Relaxed crystal structures

InAl3As4 (I-42m), relaxed in r2SCAN+rVV10:
{"group": "I-42m", "cell": {"a": 5.765, "c": 11.51}, "sites": [["In", "2a", 0, 0, 0], ["Al", "2b", 0, 0, 0.5], ["Al", "4d", 0, 0.5, 0.25], ["As", "8i", 0.2631, 0.2631, 0.1304]]}

InAl4As5 (I-4), relaxed in r2SCAN+rVV10:
{"group": "I-4", "cell": {"a": 9.074, "c": 5.746}, "sites": [["In", "2a", 0, 0, 0], ["Al", "8g", 0.1967, 0.4004, 0.0005], ["As", "8g", 0.106, 0.2095, 0.2662], ["As", "2d", 0, 0.5, 0.75]]}

BeInAlSiAs4 (I-4), relaxed in r2SCAN+rVV10:
{"group": "I-4", "cell": {"a": 5.595, "c": 11.116}, "sites": [["In", "2a", 0, 0, 0], ["Be", "2b", 0, 0, 0.5], ["Al", "2c", 0, 0.5, 0.25], ["Si", "2d", 0, 0.5, 0.75], ["As", "8g", 0.285, 0.2692, 0.1257]]}

InAl3As4 (Pmn21), relaxed in r2SCAN+rVV10:
{"group": "Pmn2_1", "cell": {"a": 8.131, "b": 7.032, "c": 6.691}, "sites": [["In", "2a", 0, 0.8345, 0], ["Al", "2a", 0, 0.1719, 0.4987], ["Al", "4b", 0.2507, 0.3352, -0.002], ["As", "2a", 0, 0.8377, 0.3938], ["As", "2a", 0, 0.1858, 0.866], ["As", "4b", 0.238, 0.3406, 0.3653]]}

InAl4As5 (P21), relaxed in r2SCAN+rVV10:
{"group": "P2_1", "cell": {"a": 7.011, "b": 6.666, "c": 10.716, "beta": 109.11}, "sites": [["In", "2a", 0.234, 0, 0.8], ["Al", "2a", 0.4304, -0.0011, 0.2053], ["Al", "2a", 0.6322, -0.0019, 0.5968], ["Al", "2a", 0.8352, -0.001, -0.0009], ["Al", "2a", 0.034, -0.0015, 0.3983], ["As", "2a", 0.2375, 0.3948, 0.8017], ["As", "2a", 0.4142, 0.3673, 0.2015], ["As", "2a", 0.6353, 0.3689, 0.5978], ["As", "2a", 0.8336, 0.3668, 0.9877], ["As", "2a", 0.0468, 0.3668, 0.412]]}

In4Al15BAs20 (P1), relaxed in r2SCAN+rVV10:
{"group": "P1", "cell": {"a": 6.959, "b": 13.234, "c": 10.626, "alpha": 89.99, "beta": 109.13, "gamma": 90.01}, "sites": [["In", "1a", 0.234, 0, 0.8], ["In", "1a", 0.2355, 0.5024, 0.7997], ["In", "1a", 0.7662, 0.2472, 0.1918], ["In", "1a", 0.7645, 0.7562, 0.1922], ["B", "1a", 0.8316, 0.0008, -0.0054], ["Al", "1a", 0.8334, 0.4984, -0.0039], ["Al", "1a", 0.1586, 0.2445, -0.003], ["Al", "1a", 0.1554, 0.7558, -0.0025], ["Al", "1a", 0.4239, 0.0013, 0.1938], ["Al", "1a", 0.4274, 0.501, 0.2003], ["Al", "1a", 0.5722, 0.2442, 0.7947], ["Al", "1a", 0.574, 0.7562, 0.797], ["Al", "1a", 0.6398, 0.0007, 0.6011], ["Al", "1a", 0.6319, 0.501, 0.5969], ["Al", "1a", 0.3666, 0.2517, 0.3998], ["Al", "1a", 0.3675, 0.7506, 0.3997], ["Al", "1a", 0.0315, 0.0011, 0.3834], ["Al", "1a", 0.0312, 0.5012, 0.3934], ["Al", "1a", 0.965, 0.2517, 0.5978], ["Al", "1a", 0.9652, 0.7509, 0.5979], ["As", "1a", 0.2352, 0.1978, 0.7974], ["As", "1a", 0.2387, 0.7024, 0.8006], ["As", "1a", 0.7596, 0.4458, 0.1941], ["As", "1a", 0.7616, 0.955, 0.1687], ["As", "1a", 0.4141, 0.1852, 0.1987], ["As", "1a", 0.4129, 0.6874, 0.1956], ["As", "1a", 0.5853, 0.4302, 0.7973], ["As", "1a", 0.6095, 0.9428, 0.818], ["As", "1a", 0.635, 0.1861, 0.594], ["As", "1a", 0.6336, 0.6879, 0.5979], ["As", "1a", 0.3646, 0.4377, 0.3997], ["As", "1a", 0.3726, 0.9365, 0.3997], ["As", "1a", 0.8326, 0.1638, 0.9845], ["As", "1a", 0.8323, 0.6815, 0.9843], ["As", "1a", 0.1623, 0.4303, 0.0093], ["As", "1a", 0.1246, 0.9422, 0.0065], ["As", "1a", 0.0458, 0.1851, 0.4079], ["As", "1a", 0.0425, 0.6863, 0.4058], ["As", "1a", 0.9535, 0.4367, 0.5856], ["As", "1a", 0.9566, 0.9354, 0.5791]]}

LiBe2InTe4 (I-4), relaxed in r2SCAN+rVV10:
{"group": "I-4", "cell": {"a": 6.053, "c": 11.699}, "sites": [["In", "2a", 0, 0, 0], ["Be", "2b", 0, 0, 0.5], ["Li", "2c", 0, 0.5, 0.25], ["Be", "2d", 0, 0.5, 0.75], ["Te", "8g", 0.2908, 0.2586, 0.1304]]}

InAl4As5 (C2221), relaxed in r2SCAN+rVV10:
{"group": "C222_1", "cell": {"a": 28.705, "b": 5.742, "c": 5.743}, "sites": [["In", "4a", 0.8498, 0, 0], ["Al", "4a", 0.0492, 0, 0], ["Al", "4a", 0.2501, 0, 0], ["Al", "4a", 0.4518, 0, 0], ["Al", "4a", 0.6486, 0, 0], ["As", "4b", 0, 0.2462, 0.25], ["As", "8c", 0.0969, 0.2614, 0.7597], ["As", "8c", 0.2018, 0.2644, 0.2351]]}

InAl4As5 (P21), relaxed in r2SCAN+rVV10:
{"group": "P2_1", "cell": {"a": 7.02, "b": 13.296, "c": 10.726, "beta": 109.11}, "sites": [["In", "2a", -0.0003, 0, -0.0002], ["Al", "2a", 0.1982, -0.0008, 0.4034], ["Al", "2a", 0.3986, 0.0017, 0.7986], ["Al", "2a", 0.6006, -0.0031, 0.201], ["Al", "2a", 0.8028, -0.0006, 0.5968], ["Al", "2a", 0.337, 0.2493, -0.0026], ["In", "2a", 0.5325, 0.2493, 0.3999], ["Al", "2a", 0.7333, 0.2496, 0.8007], ["Al", "2a", 0.9294, 0.2492, 0.2003], ["Al", "2a", 0.1355, 0.2491, 0.6024], ["As", "2a", 0.0032, 0.1975, 0.0013], ["As", "2a", 0.1807, 0.1832, 0.4001], ["As", "2a", 0.4022, 0.1867, 0.7995], ["As", "2a", 0.6003, 0.1808, 0.1892], ["As", "2a", 0.8144, 0.1834, 0.6109], ["As", "2a", 0.3532, 0.434, 0.0015], ["As", "2a", 0.5292, 0.4468, 0.3986], ["As", "2a", 0.7212, 0.4347, 0.7871], ["As", "2a", 0.9303, 0.4339, 0.2117], ["As", "2a", 0.1332, 0.4353, 0.6013]]}
